Relaxed structures from a DFT study of Be on In's site at the In core of the 30° Shockley partial in InP (F-43m)

They can include metastable forms and reference structures, such as a clean host or a free molecule. Learned potentials proposed many of the starting structures, and made any amorphous part.

The defect in the dipole's cell (BeIn287P288, charge -1), relaxed in r2SCAN:
576
Lattice="22.3452 -20.4671 0.9988 21.172 20.4671 -0.9253 0 0 16.707" pbc="T T T"
P 13.006 9.792 -0.406
In 27.564 7.206 -0.256
P 27.516 9.768 -0.257
In 15.434 10.638 -0.276
In 29.919 10.621 -0.341
P 15.464 13.199 -0.25
P 17.897 6.389 -0.227
P 25.149 6.37 -0.196
In 20.319 7.226 -0.192
P 20.285 9.782 -0.206
In 22.701 10.626 -0.202
P 22.699 13.184 -0.161
In 17.889 14.047 -0.171
In 25.106 14.031 -0.197
In 25.241 3.812 -0.135
P 17.961 16.603 -0.075
P 25.129 16.589 -0.112
In 20.383 17.471 -0.054
In 15.862 0.44 0.034
In 22.947 0.414 0.023
P 13.524 -0.483 0.14
In 28.021 -2.937 0.232
In 13.549 -3.041 0.295
P 30.529 -7.225 0.39
P 32.975 -3.737 0.364
In 11.177 -6.579 0.486
In 32.949 -6.313 0.482
P 11.227 -4.059 0.496
P 8.739 -7.298 0.621
In 6.347 -3.013 0.74
In 35.407 -2.904 0.849
P 6.392 -0.446 0.875
In 4.057 0.467 0.996
P 42.957 -0.438 1.103
In 40.559 0.428 1.169
P 4.403 3.003 1.248
P 35.596 -0.373 1.275
In 6.855 3.833 1.307
P 33.372 3.209 1.45
P 6.92 6.39 1.422
In 35.811 3.869 1.485
P 9.976 -0.642 1.634
P 35.956 6.425 1.555
In 9.358 7.209 1.617
In 31.191 7.204 1.626
P 11.893 2.921 1.719
P 31.14 9.773 1.712
In 11.795 10.678 1.664
In 14.305 3.826 1.844
In 28.915 3.811 1.809
P 14.245 6.384 1.763
P 28.777 6.377 1.82
P 16.653 9.789 1.824
In 26.318 10.618 1.837
P 26.484 2.981 1.94
P 21.529 6.376 1.904
In 16.671 7.231 1.851
In 23.945 7.218 1.891
P 23.905 9.777 1.883
In 19.075 10.634 1.881
P 19.09 13.193 1.921
P 26.306 13.178 1.876
In 21.506 14.045 1.937
P 31.272 -0.439 1.966
P 19.191 2.976 1.953
In 21.61 3.82 1.968
P 21.563 16.604 2.032
In 23.974 17.467 2.003
P 24.189 -0.434 2.107
In 12.245 0.408 2.143
In 19.352 0.426 2.133
In 26.594 0.429 2.062
P 16.949 -0.429 2.184
P 19.515 -17.48 2.298
In 21.921 -16.62 2.252
P 22.001 -14.061 2.336
In 24.415 -13.21 2.342
In 21.995 -6.391 2.338
P 21.935 -3.835 2.261
In 17.102 -2.985 2.299
In 24.351 -2.985 2.267
In 33.482 0.784 2.255
In 17.177 -13.204 2.396
P 24.444 -10.65 2.372
P 17.196 -10.646 2.427
In 19.601 -9.798 2.375
In 26.864 -9.802 2.416
P 19.583 -7.24 2.358
P 26.859 -7.243 2.383
In 14.749 -6.417 2.447
P 14.709 -3.855 2.408
P 29.241 -3.827 2.353
In 31.66 -2.927 2.387
In 29.281 -6.383 2.457
In 9.963 -3.11 2.478
P 31.727 -10.683 2.561
In 12.369 -9.843 2.559
P 12.356 -7.286 2.608
P 34.163 -7.215 2.598
In 7.537 -6.448 2.717
In 36.596 -6.388 2.826
P 7.56 -3.893 2.778
In 7.824 0.427 2.805
P 36.652 -3.83 2.917
In 39.098 -3 3.018
P 2.97 -0.439 3.104
P 39.354 -0.451 3.236
In 0.578 0.436 3.165
In 36.958 0.386 3.342
P 8.133 2.928 3.379
P 37.041 2.97 3.54
In 10.592 3.726 3.746
In 32.399 3.975 3.697
P 10.584 6.31 3.728
In 34.766 7.257 3.657
P 32.341 6.509 3.779
In 13.002 7.216 3.834
P 13.005 9.789 3.772
In 29.941 10.621 3.81
P 30.045 2.972 3.945
In 27.574 7.223 3.903
P 27.529 9.783 3.914
In 15.431 10.644 3.903
P 15.452 13.207 3.929
P 15.53 2.97 3.97
In 17.96 3.818 4.027
In 25.256 3.82 4.019
P 17.89 6.376 3.952
P 25.161 6.377 3.975
In 20.313 7.222 3.986
P 20.287 9.781 3.97
In 22.704 10.631 3.975
P 22.715 13.192 4.014
In 17.878 14.047 4.011
In 25.126 14.047 3.979
In 30.131 0.4 4.092
P 22.841 2.975 4.058
P 17.938 16.604 4.114
P 25.19 16.611 4.062
In 20.358 17.467 4.128
P 20.591 -0.434 4.207
P 27.738 -0.447 4.193
In 15.663 0.424 4.235
In 22.989 0.422 4.187
P 23.121 -17.473 4.339
In 25.542 -16.613 4.343
In 20.725 -2.987 4.345
In 18.268 -16.632 4.382
P 25.625 -14.055 4.435
In 20.783 -13.214 4.429
P 23.208 -7.243 4.435
In 18.378 -6.396 4.449
P 18.322 -3.84 4.38
P 25.569 -3.844 4.376
In 27.99 -2.985 4.415
P 13.223 -0.439 4.369
P 18.377 -14.068 4.471
In 28.05 -13.207 4.501
P 20.808 -10.651 4.462
P 28.09 -10.645 4.516
In 15.996 -9.806 4.526
In 23.222 -9.801 4.456
P 15.976 -7.25 4.519
In 25.628 -6.398 4.461
P 32.99 -3.726 4.538
In 13.476 -2.993 4.475
P 13.6 -10.661 4.621
In 30.518 -9.791 4.628
P 30.533 -7.219 4.565
In 11.115 -6.373 4.668
In 32.952 -6.305 4.657
P 11.059 -3.777 4.688
P 8.738 -7.282 4.789
In 6.434 -3.005 4.908
In 35.451 -2.957 5.02
P 6.736 -0.443 4.999
In 4.289 0.426 5.139
In 33.592 0.696 5.068
P 42.869 -0.439 5.293
In 40.474 0.432 5.372
P 4.439 2.982 5.415
P 35.819 -0.46 5.474
In 6.878 3.816 5.465
P 6.931 6.379 5.584
In 35.935 3.895 5.673
P 35.973 6.446 5.74
P 33.541 3.137 5.824
In 9.362 7.209 5.785
In 11.794 10.68 5.839
P 11.843 2.886 5.926
P 14.231 6.361 5.945
In 31.148 7.284 5.887
P 31.13 9.832 5.909
In 14.278 3.796 6.033
In 28.835 3.826 6.014
P 28.761 6.387 5.996
In 16.66 7.219 6.027
P 16.649 9.781 5.998
In 26.319 10.612 6.012
P 19.202 2.977 6.125
P 26.431 2.971 6.128
In 21.62 3.82 6.138
P 21.533 6.375 6.077
In 23.949 7.215 6.063
P 23.907 9.773 6.058
In 19.073 10.628 6.056
P 19.093 13.188 6.093
P 26.302 13.169 6.057
In 21.509 14.044 6.108
P 31.488 -0.367 6.165
P 21.57 16.604 6.195
In 23.98 17.476 6.16
P 16.973 -0.436 6.281
P 24.159 -0.443 6.302
In 19.37 0.426 6.267
In 26.555 0.418 6.271
In 21.897 -16.618 6.427
P 21.929 -3.838 6.448
P 19.482 -17.475 6.466
P 21.992 -14.059 6.513
In 24.406 -13.201 6.519
P 24.444 -10.642 6.548
P 19.582 -7.237 6.543
In 21.994 -6.393 6.52
P 14.712 -3.859 6.535
P 29.265 -3.809 6.527
In 17.104 -2.99 6.454
In 24.344 -2.992 6.45
In 17.199 -13.192 6.574
P 17.202 -10.635 6.612
In 19.608 -9.794 6.557
In 26.866 -9.795 6.596
P 26.867 -7.234 6.56
In 14.758 -6.416 6.605
In 29.292 -6.37 6.634
In 31.687 -2.888 6.562
In 12.104 0.4 6.564
P 31.728 -10.684 6.734
In 12.376 -9.834 6.701
P 12.361 -7.281 6.699
P 34.159 -7.214 6.776
In 7.534 -6.468 6.899
In 9.928 -3.11 6.917
In 36.591 -6.39 7.019
P 7.53 -3.916 6.996
P 36.638 -3.834 7.131
In 39.076 -2.986 7.209
P 2.997 -0.427 7.191
In 7.681 0.443 7.233
In 0.598 0.437 7.28
P 39.288 -0.434 7.463
In 36.887 0.459 7.609
P 8.089 2.964 7.581
P 9.932 -0.634 7.743
P 37.077 3.013 7.766
In 34.76 7.277 7.843
In 10.561 3.745 7.942
P 10.575 6.324 7.907
P 13.005 9.793 7.947
In 32.375 3.908 7.954
P 32.351 6.463 7.96
In 12.997 7.22 8.01
In 29.915 10.63 8.012
P 15.563 2.977 8.143
P 30.006 3.004 8.125
P 17.899 6.389 8.126
In 27.56 7.21 8.096
P 20.288 9.782 8.147
P 27.517 9.769 8.096
In 15.434 10.638 8.079
P 15.463 13.2 8.107
In 30.207 0.46 8.208
P 22.821 2.968 8.244
In 17.981 3.837 8.198
In 25.233 3.815 8.218
P 25.148 6.371 8.157
In 20.322 7.225 8.162
In 22.704 10.624 8.151
P 22.701 13.183 8.191
In 17.888 14.048 8.183
In 25.109 14.03 8.156
P 25.13 16.587 8.24
P 27.804 -0.429 8.343
P 17.958 16.605 8.279
In 20.381 17.473 8.3
P 20.54 -0.431 8.393
In 15.863 0.442 8.388
In 22.949 0.414 8.376
P 23.119 -17.473 8.503
In 25.545 -16.616 8.501
In 20.705 -2.984 8.523
P 13.525 -0.481 8.494
In 18.308 -16.621 8.585
P 25.626 -14.059 8.6
In 20.791 -13.208 8.611
P 20.817 -10.647 8.641
In 23.229 -9.798 8.636
P 23.217 -7.24 8.612
In 18.363 -6.391 8.629
In 25.636 -6.391 8.637
P 18.297 -3.833 8.559
P 25.582 -3.835 8.551
In 13.55 -3.039 8.648
In 28.004 -2.972 8.586
P 18.386 -14.059 8.655
In 28.055 -13.222 8.668
P 28.09 -10.656 8.691
In 15.983 -9.798 8.706
P 15.956 -7.238 8.701
P 30.528 -7.226 8.744
P 32.972 -3.734 8.719
P 13.574 -10.63 8.801
In 30.516 -9.798 8.803
In 11.179 -6.576 8.839
In 32.947 -6.311 8.836
P 11.229 -4.057 8.849
P 8.74 -7.292 8.975
In 6.35 -3.018 9.094
In 35.407 -2.907 9.21
P 6.393 -0.45 9.228
In 4.058 0.466 9.348
P 42.948 -0.436 9.456
In 40.547 0.429 9.524
P 35.594 -0.378 9.649
P 4.402 3.002 9.599
In 6.854 3.833 9.659
P 6.92 6.39 9.775
In 35.906 3.885 9.887
P 35.964 6.439 9.917
P 9.977 -0.643 9.987
In 9.358 7.209 9.97
In 11.794 10.679 10.017
P 11.894 2.921 10.072
P 33.498 3.163 10.082
P 14.246 6.384 10.117
In 31.154 7.272 10.068
P 31.132 9.823 10.088
In 14.306 3.826 10.197
In 28.846 3.82 10.248
P 28.766 6.382 10.181
In 16.672 7.231 10.205
In 23.948 7.217 10.25
P 16.654 9.789 10.177
P 23.909 9.776 10.238
In 19.077 10.634 10.234
In 26.32 10.618 10.195
P 26.308 13.177 10.231
P 31.28 -0.441 10.344
P 19.196 2.977 10.31
P 26.44 2.97 10.312
In 21.616 3.82 10.329
P 21.531 6.376 10.258
P 19.091 13.192 10.273
In 21.507 14.044 10.289
In 26.589 0.417 10.424
P 21.564 16.603 10.383
In 23.976 17.467 10.355
P 16.951 -0.427 10.539
P 24.184 -0.44 10.461
In 12.246 0.408 10.497
In 19.354 0.427 10.488
In 21.912 -16.621 10.61
P 21.932 -3.836 10.616
In 24.347 -2.99 10.623
P 19.501 -17.479 10.665
P 21.998 -14.062 10.691
In 24.413 -13.212 10.696
P 24.442 -10.652 10.726
In 19.606 -9.796 10.731
P 19.584 -7.238 10.712
P 26.857 -7.246 10.738
In 21.996 -6.392 10.693
P 29.236 -3.834 10.708
In 17.105 -2.982 10.653
In 31.656 -2.936 10.747
In 17.191 -13.196 10.754
P 17.2 -10.639 10.782
In 26.863 -9.805 10.77
In 14.752 -6.409 10.804
In 29.279 -6.389 10.813
P 14.711 -3.85 10.763
In 9.964 -3.111 10.833
In 33.505 0.706 10.757
P 31.726 -10.683 10.914
In 12.376 -9.829 10.925
P 12.358 -7.275 10.965
P 34.161 -7.214 10.952
In 7.54 -6.454 11.078
P 7.562 -3.897 11.133
In 36.594 -6.385 11.183
In 7.824 0.426 11.158
P 36.648 -3.826 11.281
In 39.094 -2.999 11.374
P 2.97 -0.439 11.456
In 0.579 0.436 11.515
P 39.352 -0.451 11.597
In 36.958 0.391 11.718
P 8.133 2.928 11.731
P 37.044 2.97 11.966
In 34.766 7.255 12.03
In 10.592 3.726 12.098
P 10.584 6.31 12.081
P 13.006 9.789 12.125
P 32.34 6.509 12.163
In 13.002 7.216 12.187
In 29.941 10.62 12.206
P 15.53 2.97 12.324
P 30.039 2.97 12.327
In 32.399 3.976 12.271
P 17.89 6.375 12.305
P 25.162 6.376 12.335
In 20.313 7.221 12.341
In 27.573 7.224 12.281
P 20.288 9.78 12.323
P 27.528 9.784 12.275
In 15.431 10.643 12.255
In 22.705 10.63 12.328
P 15.453 13.206 12.283
In 25.126 14.047 12.333
P 22.843 2.974 12.425
In 17.96 3.817 12.381
In 25.26 3.819 12.412
P 22.715 13.192 12.367
In 17.879 14.046 12.364
P 25.19 16.611 12.415
In 22.99 0.422 12.544
In 30.126 0.396 12.467
P 17.94 16.603 12.466
In 20.36 17.466 12.481
P 20.591 -0.435 12.561
P 27.734 -0.449 12.553
In 15.663 0.423 12.59
P 23.123 -17.473 12.69
In 25.543 -16.613 12.695
P 18.322 -3.841 12.734
P 25.566 -3.845 12.731
In 20.725 -2.988 12.7
P 13.223 -0.439 12.723
In 18.27 -16.632 12.768
P 18.377 -14.068 12.832
P 25.625 -14.056 12.788
In 20.783 -13.214 12.786
P 20.808 -10.652 12.818
In 23.221 -9.802 12.811
P 23.207 -7.244 12.79
In 18.377 -6.397 12.804
In 25.627 -6.4 12.815
In 13.476 -2.993 12.831
In 27.987 -2.987 12.771
In 28.05 -13.208 12.855
P 28.09 -10.646 12.871
In 15.996 -9.807 12.883
P 15.976 -7.251 12.874
P 30.532 -7.219 12.921
P 32.985 -3.725 12.897
P 13.6 -10.663 12.98
In 30.517 -9.791 12.983
In 11.115 -6.374 13.03
In 32.952 -6.304 13.012
P 11.059 -3.777 13.044
P 8.738 -7.283 13.158
In 6.435 -3.005 13.262
In 35.441 -2.938 13.379
P 6.737 -0.443 13.352
In 4.29 0.426 13.491
P 42.877 -0.442 13.646
In 33.57 0.785 13.573
In 40.485 0.431 13.726
P 35.799 -0.439 13.846
P 4.441 2.982 13.766
In 6.88 3.816 13.817
P 6.932 6.379 13.938
In 35.83 3.875 14.082
P 35.961 6.429 14.106
In 9.363 7.209 14.139
In 11.795 10.68 14.192
P 11.842 2.886 14.279
P 14.231 6.361 14.298
In 31.184 7.216 14.329
P 31.138 9.781 14.285
In 14.276 3.795 14.386
P 21.531 6.375 14.432
P 28.768 6.381 14.357
In 16.66 7.219 14.38
In 23.948 7.216 14.422
P 16.649 9.78 14.35
P 23.904 9.774 14.413
In 19.073 10.628 14.409
In 26.316 10.613 14.371
P 19.093 13.187 14.445
P 26.299 13.17 14.413
P 31.467 -0.374 14.541
P 19.199 2.975 14.481
P 26.479 2.98 14.504
P 33.425 3.189 14.464
In 21.616 3.819 14.498
In 28.908 3.819 14.456
In 21.509 14.044 14.461
P 21.571 16.603 14.548
In 23.981 17.476 14.512
P 16.971 -0.439 14.635
In 19.368 0.424 14.622
In 26.557 0.427 14.636
P 24.162 -0.439 14.657
P 19.5 -17.478 14.832
In 21.908 -16.616 14.784
P 21.931 -3.837 14.803
In 17.102 -2.993 14.81
In 24.346 -2.989 14.807
P 21.995 -14.058 14.868
In 17.183 -13.203 14.934
In 24.408 -13.2 14.874
P 24.444 -10.641 14.902
In 19.601 -9.798 14.913
P 19.581 -7.24 14.898
P 26.867 -7.233 14.915
In 21.993 -6.393 14.876
P 14.71 -3.865 14.89
P 29.261 -3.809 14.882
In 31.68 -2.889 14.923
In 12.104 0.4 14.918
P 17.196 -10.645 14.968
In 26.866 -9.794 14.95
In 14.754 -6.424 14.962
In 29.29 -6.369 14.99
P 31.729 -10.684 15.088
In 12.369 -9.848 15.067
P 12.358 -7.293 15.055
P 34.16 -7.215 15.129
In 7.531 -6.464 15.261
In 9.927 -3.109 15.272
In 36.592 -6.387 15.37
P 7.528 -3.913 15.353
P 36.639 -3.83 15.48
P 3.002 -0.427 15.545
In 39.08 -2.988 15.561
In 0.604 0.437 15.633
In 7.68 0.444 15.586
P 39.307 -0.44 15.815
P 8.089 2.964 15.934
In 36.913 0.459 15.959
P 9.932 -0.633 16.097
P 37.083 3.01 16.121
In 34.676 7.197 16.2
In 10.56 3.745 16.295
Be 32.362 3.908 16.336
P 32.353 6.154 16.314
P 10.575 6.324 16.26
In 12.997 7.22 16.364
P 15.559 2.975 16.496
P 30.286 3.114 16.476
In 30.231 0.564 16.56
P 22.826 2.968 16.598
In 17.975 3.836 16.551
P 20.539 -0.435 16.747
P 27.836 -0.388 16.697
P 23.13 -17.474 16.857
In 18.304 -16.62 16.936
In 25.552 -16.615 16.854
P 18.294 -3.842 16.913
P 25.598 -3.818 16.905
In 20.702 -2.988 16.877
P 18.387 -14.059 17.008
P 25.629 -14.058 16.953
In 20.79 -13.206 16.965
In 28.057 -13.221 17.021
P 28.091 -10.655 17.044
P 20.818 -10.646 16.994
In 23.23 -9.793 16.99
P 23.222 -7.233 16.966
In 18.353 -6.403 16.982
In 25.641 -6.378 16.99
In 15.957 -9.83 17.06
P 15.947 -7.263 17.055
P 13.553 -10.69 17.155
In 30.517 -9.797 17.157
